Relaxed crystal structures

CsZn4As3 (P-43m), relaxed in r2SCAN:
{"group": "P-43m", "cell": {"a": 5.952}, "sites": [["Cs", "1b", 0.5, 0.5, 0.5], ["Zn", "4e", 0.1866, 0.1866, 0.1866], ["As", "3d", 0.5, 0, 0]]}

Rb3Zn2As3 (Amm2), relaxed in r2SCAN:
{"group": "Amm2", "cell": {"a": 8.828, "b": 4.402, "c": 12.856}, "sites": [["Rb", "2a", 0, 0, 0.415], ["Rb", "4c", 0.2729, 0, 0.7451], ["Zn", "4c", 0.2455, 0, 0.0342], ["As", "2a", 0, 0, 0.126], ["As", "4c", 0.3594, 0, 0.4774]]}

ZnTlAs (P63/mmc), relaxed in r2SCAN:
{"group": "P6_3/mmc", "cell": {"a": 4.181, "c": 10.067}, "sites": [["Zn", "2c", "1/3", "2/3", 0.25], ["Tl", "2a", 0, 0, 0], ["As", "2d", "1/3", "2/3", 0.75]]}

Zn2SnAs2 (P-3m1), relaxed in r2SCAN:
{"group": "P-3m1", "cell": {"a": 4.184, "c": 7.037}, "sites": [["Zn", "2d", "1/3", "2/3", 0.3735], ["Sn", "1a", 0, 0, 0], ["As", "2d", "1/3", "2/3", 0.7424]]}
